Relaxed structures from a DFT study of SiICH2CHCH2 adsorbed on Si-terminated PtSi(011) (axes b < a < c)

They can include metastable forms and reference structures, such as a clean host or a free molecule. Learned potentials proposed many of the starting structures, and made any amorphous part.

A slab (C3H5IPt48Si49), relaxed in rev-vdW-DF2 with the first 48 atoms held:
106
Lattice="13.2958 0 0 -5.9615 11.8844 0 0 0 25" pbc="T T F"
Si 6.135 1.099 6
Si 12.101 1.52 6
Si 1.321 4.07 6
Si 7.286 4.491 6
Si -3.494 7.041 6
Si 2.472 7.462 6
Si 4.988 10.012 6
Si -2.342 10.433 6
Pt 3.877 0.831 6.859
Pt 8.06 2.352 6.859
Pt -0.938 3.802 6.859
Pt 3.245 5.323 6.859
Pt 7.544 6.773 6.859
Pt -1.569 8.294 6.859
Pt 2.729 9.744 6.859
Pt 6.912 11.265 6.859
Pt 10.164 0.376 7.21
Pt 1.167 1.826 7.21
Pt 5.35 3.347 7.21
Pt 9.648 4.797 7.21
Pt 0.535 6.318 7.21
Pt 4.834 7.768 7.21
Pt -4.279 9.289 7.21
Pt 0.019 10.739 7.21
Si 7.906 0.108 8.069
Si 10.422 2.658 8.069
Si 3.091 3.079 8.069
Si 5.607 5.629 8.069
Si -1.723 6.051 8.069
Si 0.793 8.601 8.069
Si 6.758 9.022 8.069
Si -4.021 11.572 8.069
Si 4.608 0.151 9.099
Si 7.124 2.701 9.099
Si -0.206 3.122 9.099
Si 2.31 5.672 9.099
Si 8.275 6.093 9.099
Si -2.505 8.643 9.099
Si 3.461 9.065 9.099
Si 5.977 11.615 9.099
Pt 0.567 0.984 9.958
Pt 4.866 2.433 9.958
Pt 9.049 3.955 9.958
Pt 0.051 5.405 9.958
Pt 4.234 6.926 9.958
Pt 8.533 8.376 9.958
Pt -0.58 9.897 9.958
Pt 3.719 11.347 9.958
Pt 1.542 7.897 10.247
Pt 6.958 0.471 10.275
Pt 11.177 1.967 10.253
Pt 2.147 3.448 10.274
Pt 6.348 4.922 10.253
Pt -2.669 6.41 10.25
Pt 5.789 9.392 10.299
Pt -3.277 10.872 10.3
Si 6.546 7.24 10.99
Si 2.839 1.301 11.137
Si 8.937 1.654 11.107
Si -1.95 4.267 11.113
Si -0.694 7.594 11.132
Si 1.669 10.198 11.145
Si 4.124 4.609 11.16
Si 7.802 10.544 11.161
Si 8.098 4.146 12.249
Si 4.383 10.62 12.219
Si -0.387 1.239 12.302
Si 5.498 1.662 12.287
Si 0.765 4.633 12.304
Si 3.21 7.189 12.291
Si 9.227 7.587 12.291
Si -1.639 10.151 12.31
Pt 10.554 0.998 13.015
Pt 10.071 5.389 13.013
Pt 7.294 6.306 12.988
Pt 0.898 6.93 13.023
Pt 5.181 8.485 13.04
Pt 0.331 11.385 13.038
Pt 1.579 2.479 13.065
Pt 5.734 3.932 13.089
Pt 3.54 0.423 13.235
Pt 7.841 1.944 13.214
Pt -1.209 3.388 13.192
Pt -1.784 7.866 13.227
Pt -3.968 9.818 13.207
Pt 6.721 10.859 13.248
Pt 3.102 4.951 13.303
Pt 2.309 9.388 13.387
Si -0.98 5.686 14.148
Si 5.187 6.159 14.138
Si 2.64 11.717 14.058
Si 1.29 0.2 14.214
Si 3.833 2.733 14.184
Si 9.81 3.171 14.198
Si 7.339 8.504 14.172
Si 0.043 9.171 14.277
Si 3.907 8.922 15.047
C 5.583 6.861 15.923
C 6.894 7.733 15.915
H 7.754 7.106 16.202
C 4.35 7.647 16.393
H 3.479 6.978 16.508
I 4.027 11.176 16.459
H 5.745 5.994 16.589
H 6.812 8.531 16.675
H 4.512 8.155 17.358

A slab (C3H5IPt48Si49), relaxed in rev-vdW-DF2 with the first 48 atoms held:
106
Lattice="13.2958 0 0 -5.9615 11.8844 0 0 0 25" pbc="T T F"
Si 6.135 1.099 6
Si 12.101 1.52 6
Si 1.321 4.07 6
Si 7.286 4.491 6
Si -3.494 7.041 6
Si 2.472 7.462 6
Si 4.988 10.012 6
Si -2.342 10.433 6
Pt 3.877 0.831 6.859
Pt 8.06 2.352 6.859
Pt -0.938 3.802 6.859
Pt 3.245 5.323 6.859
Pt 7.544 6.773 6.859
Pt -1.569 8.294 6.859
Pt 2.729 9.744 6.859
Pt 6.912 11.265 6.859
Pt 10.164 0.376 7.21
Pt 1.167 1.826 7.21
Pt 5.35 3.347 7.21
Pt 9.648 4.797 7.21
Pt 0.535 6.318 7.21
Pt 4.834 7.768 7.21
Pt -4.279 9.289 7.21
Pt 0.019 10.739 7.21
Si 7.906 0.108 8.069
Si 10.422 2.658 8.069
Si 3.091 3.079 8.069
Si 5.607 5.629 8.069
Si -1.723 6.051 8.069
Si 0.793 8.601 8.069
Si 6.758 9.022 8.069
Si -4.021 11.572 8.069
Si 4.608 0.151 9.099
Si 7.124 2.701 9.099
Si -0.206 3.122 9.099
Si 2.31 5.672 9.099
Si 8.275 6.093 9.099
Si -2.505 8.643 9.099
Si 3.461 9.065 9.099
Si 5.977 11.615 9.099
Pt 0.567 0.984 9.958
Pt 4.866 2.433 9.958
Pt 9.049 3.955 9.958
Pt 0.051 5.405 9.958
Pt 4.234 6.926 9.958
Pt 8.533 8.376 9.958
Pt -0.58 9.897 9.958
Pt 3.719 11.347 9.958
Pt 6.962 0.474 10.242
Pt 2.143 3.427 10.244
Pt 11.178 1.964 10.255
Pt 6.348 4.942 10.275
Pt -2.678 6.398 10.26
Pt 1.561 7.914 10.291
Pt 5.786 9.378 10.261
Pt -3.257 10.924 10.257
Si 7.727 10.631 11.043
Si 8.944 1.649 11.118
Si -1.971 4.254 11.121
Si 4.101 4.625 11.121
Si 6.483 7.239 11.138
Si -0.665 7.55 11.112
Si 1.725 10.215 11.129
Si 2.834 1.307 11.255
Si -1.619 10.099 12.173
Si 5.447 1.658 12.275
Si 7.994 4.192 12.295
Si 0.696 4.656 12.313
Si 3.188 7.225 12.313
Si 9.151 7.451 12.276
Si 4.341 10.554 12.32
Si -0.387 1.22 12.392
Pt -3.962 9.761 12.727
Pt 0.318 11.382 12.905
Pt 10.52 0.988 13.024
Pt 1.551 2.503 13.029
Pt 9.997 5.347 13.05
Pt 5.656 3.941 13.057
Pt 0.869 6.941 13.144
Pt 5.174 8.389 13.105
Pt 7.786 1.907 13.178
Pt -1.255 3.396 13.21
Pt 3.008 4.954 13.215
Pt -1.822 7.794 13.152
Pt 6.674 10.84 13.176
Pt 7.18 6.367 13.252
Pt 2.346 9.402 13.287
Pt 3.524 0.313 13.516
Si 3.737 2.722 14.117
Si 7.474 8.722 14.121
Si 2.601 11.676 14.146
Si 9.747 3.107 14.178
Si -1.022 5.668 14.185
Si 4.915 6.159 14.208
Si 0.014 9.169 14.169
Si -4.536 11.382 14.425
Si -1.497 10.764 15.286
H -2.841 8.786 15.748
C 7.936 9.105 15.95
C -4.362 10.292 16.054
C -2.912 9.796 16.187
H 6.976 9.343 16.437
H 8.348 8.216 16.451
H -4.625 10.924 16.918
I 5.739 0.142 17.037
H -2.619 9.717 17.248

A slab (C3H5IPt48Si49), relaxed in rev-vdW-DF2 with the first 48 atoms held:
106
Lattice="13.2958 0 0 -5.9615 11.8844 0 0 0 25" pbc="T T F"
Si 6.135 1.099 6
Si 12.101 1.52 6
Si 1.321 4.07 6
Si 7.286 4.491 6
Si -3.494 7.041 6
Si 2.472 7.462 6
Si 4.988 10.012 6
Si -2.342 10.433 6
Pt 3.877 0.831 6.859
Pt 8.06 2.352 6.859
Pt -0.938 3.802 6.859
Pt 3.245 5.323 6.859
Pt 7.544 6.773 6.859
Pt -1.569 8.294 6.859
Pt 2.729 9.744 6.859
Pt 6.912 11.265 6.859
Pt 10.164 0.376 7.21
Pt 1.167 1.826 7.21
Pt 5.35 3.347 7.21
Pt 9.648 4.797 7.21
Pt 0.535 6.318 7.21
Pt 4.834 7.768 7.21
Pt -4.279 9.289 7.21
Pt 0.019 10.739 7.21
Si 7.906 0.108 8.069
Si 10.422 2.658 8.069
Si 3.091 3.079 8.069
Si 5.607 5.629 8.069
Si -1.723 6.051 8.069
Si 0.793 8.601 8.069
Si 6.758 9.022 8.069
Si -4.021 11.572 8.069
Si 4.608 0.151 9.099
Si 7.124 2.701 9.099
Si -0.206 3.122 9.099
Si 2.31 5.672 9.099
Si 8.275 6.093 9.099
Si -2.505 8.643 9.099
Si 3.461 9.065 9.099
Si 5.977 11.615 9.099
Pt 0.567 0.984 9.958
Pt 4.866 2.433 9.958
Pt 9.049 3.955 9.958
Pt 0.051 5.405 9.958
Pt 4.234 6.926 9.958
Pt 8.533 8.376 9.958
Pt -0.58 9.897 9.958
Pt 3.719 11.347 9.958
Pt 11.171 1.969 10.24
Pt 5.83 9.434 10.239
Pt 6.948 0.495 10.298
Pt 2.154 3.446 10.289
Pt 6.349 4.91 10.265
Pt -2.672 6.409 10.256
Pt 1.541 7.904 10.256
Pt -3.28 10.872 10.294
Si 6.568 7.227 10.978
Si 2.869 1.292 11.13
Si 8.938 1.657 11.136
Si -1.949 4.263 11.113
Si -0.688 7.574 11.127
Si 1.651 10.222 11.097
Si 4.146 4.575 11.206
Si 7.792 10.578 11.237
Si 4.372 10.538 12.161
Si -0.378 1.176 12.295
Si 5.584 1.614 12.342
Si 8.057 4.1 12.309
Si 0.783 4.583 12.308
Si 3.209 7.084 12.286
Si 9.204 7.556 12.289
Si -1.589 10.12 12.321
Pt 5.205 8.328 12.754
Pt 10.6 0.951 12.953
Pt 10.038 5.36 13.017
Pt 7.243 6.301 13.04
Pt 1.589 2.409 13.068
Pt 5.729 3.894 13.148
Pt 0.907 6.879 13.05
Pt 2.416 9.274 13.105
Pt -3.98 9.838 13.142
Pt 0.425 11.29 13.122
Pt 3.59 0.386 13.218
Pt -1.192 3.366 13.18
Pt -1.796 7.82 13.209
Pt 7.932 1.831 13.301
Pt 3.101 4.901 13.357
Pt 6.556 10.76 13.488
Si 7.355 8.545 14.126
Si 1.29 0.153 14.192
Si 3.847 2.676 14.209
Si 9.852 3.107 14.152
Si -1 5.647 14.168
Si 5.085 6.335 14.211
Si 0.152 9.049 14.167
Si 2.852 11.494 14.16
Si 4.805 10.398 15.256
H 3.396 8.392 15.707
C 5.38 7.435 15.861
C 6.867 7.9 15.873
C 4.416 8.644 16.043
H 7.543 7.07 16.128
H 7.002 8.689 16.635
H 5.227 6.756 16.719
H 4.344 8.863 17.124
I 5.48 11.824 17.23

A slab (C3H5IPt48Si49), relaxed in rev-vdW-DF2 with the first 48 atoms held:
106
Lattice="13.2958 0 0 -5.9615 11.8844 0 0 0 25" pbc="T T F"
Si 6.135 1.099 6
Si 12.101 1.52 6
Si 1.321 4.07 6
Si 7.286 4.491 6
Si -3.494 7.041 6
Si 2.472 7.462 6
Si 4.988 10.012 6
Si -2.342 10.433 6
Pt 3.877 0.831 6.859
Pt 8.06 2.352 6.859
Pt -0.938 3.802 6.859
Pt 3.245 5.323 6.859
Pt 7.544 6.773 6.859
Pt -1.569 8.294 6.859
Pt 2.729 9.744 6.859
Pt 6.912 11.265 6.859
Pt 10.164 0.376 7.21
Pt 1.167 1.826 7.21
Pt 5.35 3.347 7.21
Pt 9.648 4.797 7.21
Pt 0.535 6.318 7.21
Pt 4.834 7.768 7.21
Pt -4.279 9.289 7.21
Pt 0.019 10.739 7.21
Si 7.906 0.108 8.069
Si 10.422 2.658 8.069
Si 3.091 3.079 8.069
Si 5.607 5.629 8.069
Si -1.723 6.051 8.069
Si 0.793 8.601 8.069
Si 6.758 9.022 8.069
Si -4.021 11.572 8.069
Si 4.608 0.151 9.099
Si 7.124 2.701 9.099
Si -0.206 3.122 9.099
Si 2.31 5.672 9.099
Si 8.275 6.093 9.099
Si -2.505 8.643 9.099
Si 3.461 9.065 9.099
Si 5.977 11.615 9.099
Pt 0.567 0.984 9.958
Pt 4.866 2.433 9.958
Pt 9.049 3.955 9.958
Pt 0.051 5.405 9.958
Pt 4.234 6.926 9.958
Pt 8.533 8.376 9.958
Pt -0.58 9.897 9.958
Pt 3.719 11.347 9.958
Pt 6.351 4.955 10.231
Pt 6.957 0.445 10.268
Pt 11.205 1.973 10.251
Pt 2.129 3.445 10.29
Pt -2.673 6.397 10.306
Pt 1.55 7.907 10.272
Pt 5.792 9.381 10.259
Pt -3.27 10.887 10.261
Si 8.941 1.664 11.046
Si 2.806 1.296 11.139
Si 4.086 4.655 11.11
Si 6.519 7.25 11.11
Si -0.671 7.565 11.14
Si 7.796 10.542 11.12
Si -1.958 4.265 11.159
Si 1.718 10.19 11.163
Si 5.465 1.584 12.162
Si 8.101 4.206 12.248
Si -0.4 1.217 12.299
Si 0.766 4.577 12.325
Si 3.23 7.173 12.325
Si 9.255 7.527 12.316
Si -1.556 10.077 12.293
Si 4.389 10.535 12.331
Pt 10.521 0.981 12.917
Pt 5.735 3.962 12.852
Pt -3.87 9.868 13.012
Pt 7.704 1.957 13.125
Pt 1.574 2.368 13.125
Pt 0.958 6.901 13.066
Pt 5.213 8.356 13.081
Pt 0.39 11.303 13.076
Pt 3.602 0.394 13.203
Pt -1.21 3.389 13.238
Pt 10.01 5.29 13.228
Pt 7.274 6.376 13.174
Pt -1.771 7.771 13.232
Pt 6.705 10.79 13.2
Pt 3.082 4.817 13.287
Pt 2.456 9.406 13.319
Si 5.004 6.067 14.112
Si 1.315 0.115 14.174
Si 4.002 2.644 14.203
Si 9.774 2.902 14.234
Si -0.945 5.644 14.2
Si 7.532 8.657 14.169
Si 0.154 9.058 14.178
Si 2.679 11.854 14.186
Si 6.299 2.374 15.157
C 8.606 0.809 15.978
C 9.501 2.092 15.995
H 6.531 0.156 16.27
H 10.523 1.833 16.316
C 7.127 1.083 16.354
I 6.545 4.495 16.622
H 9.015 0.092 16.711
H 9.103 2.818 16.721
H 7.052 1.441 17.395

A slab (C3H5IPt48Si49), relaxed in rev-vdW-DF2 with the first 48 atoms held:
106
Lattice="13.2958 0 0 -5.9615 11.8844 0 0 0 25" pbc="T T F"
Si 6.135 1.099 6
Si 12.101 1.52 6
Si 1.321 4.07 6
Si 7.286 4.491 6
Si -3.494 7.041 6
Si 2.472 7.462 6
Si 4.988 10.012 6
Si -2.342 10.433 6
Pt 3.877 0.831 6.859
Pt 8.06 2.352 6.859
Pt -0.938 3.802 6.859
Pt 3.245 5.323 6.859
Pt 7.544 6.773 6.859
Pt -1.569 8.294 6.859
Pt 2.729 9.744 6.859
Pt 6.912 11.265 6.859
Pt 10.164 0.376 7.21
Pt 1.167 1.826 7.21
Pt 5.35 3.347 7.21
Pt 9.648 4.797 7.21
Pt 0.535 6.318 7.21
Pt 4.834 7.768 7.21
Pt -4.279 9.289 7.21
Pt 0.019 10.739 7.21
Si 7.906 0.108 8.069
Si 10.422 2.658 8.069
Si 3.091 3.079 8.069
Si 5.607 5.629 8.069
Si -1.723 6.051 8.069
Si 0.793 8.601 8.069
Si 6.758 9.022 8.069
Si -4.021 11.572 8.069
Si 4.608 0.151 9.099
Si 7.124 2.701 9.099
Si -0.206 3.122 9.099
Si 2.31 5.672 9.099
Si 8.275 6.093 9.099
Si -2.505 8.643 9.099
Si 3.461 9.065 9.099
Si 5.977 11.615 9.099
Pt 0.567 0.984 9.958
Pt 4.866 2.433 9.958
Pt 9.049 3.955 9.958
Pt 0.051 5.405 9.958
Pt 4.234 6.926 9.958
Pt 8.533 8.376 9.958
Pt -0.58 9.897 9.958
Pt 3.719 11.347 9.958
Pt 2.126 3.483 10.242
Pt 1.544 7.899 10.246
Pt -3.279 10.859 10.247
Pt 6.965 0.453 10.325
Pt 11.152 1.96 10.273
Pt 6.36 4.921 10.296
Pt -2.672 6.416 10.272
Pt 5.82 9.384 10.278
Si 2.844 1.31 10.97
Si -1.974 4.265 11.118
Si 4.135 4.618 11.13
Si 6.531 7.232 11.133
Si -0.674 7.565 11.137
Si 1.76 10.182 11.089
Si 8.915 1.674 11.216
Si 7.806 10.541 11.179
Si 5.561 1.628 12.177
Si -0.428 1.201 12.324
Si 8.037 4.16 12.324
Si 0.726 4.625 12.273
Si 3.296 7.158 12.292
Si 9.214 7.575 12.321
Si -1.536 10.04 12.279
Si 4.509 10.536 12.256
Pt 3.632 0.345 12.935
Pt 1.561 2.423 12.896
Pt 10.034 5.376 13.047
Pt 0.967 6.904 13.023
Pt 10.551 0.972 13.083
Pt 5.699 3.853 13.146
Pt 5.274 8.379 13.067
Pt -3.888 9.869 13.114
Pt 0.413 11.335 13.129
Pt -1.219 3.394 13.193
Pt 3.061 4.875 13.222
Pt 7.245 6.325 13.218
Pt -1.757 7.804 13.239
Pt 2.482 9.319 13.187
Pt 6.792 10.866 13.339
Pt 7.809 1.914 13.469
Si 3.682 2.61 14.059
Si 2.851 11.522 14.126
Si 1.554 0.285 14.19
Si 9.821 3.177 14.207
Si -0.953 5.672 14.209
Si 4.975 6.108 14.183
Si 7.53 8.63 14.192
Si 0.216 9.015 14.204
Si 6.319 0.851 15.089
C 3.496 1.823 15.818
C 2.17 0.974 15.916
C 4.779 1.058 16.239
H 1.366 1.603 16.329
H -1.415 11.882 16.45
H 3.383 2.679 16.506
H 2.318 0.133 16.614
I 1.937 11.698 16.909
H 5.181 1.477 17.176
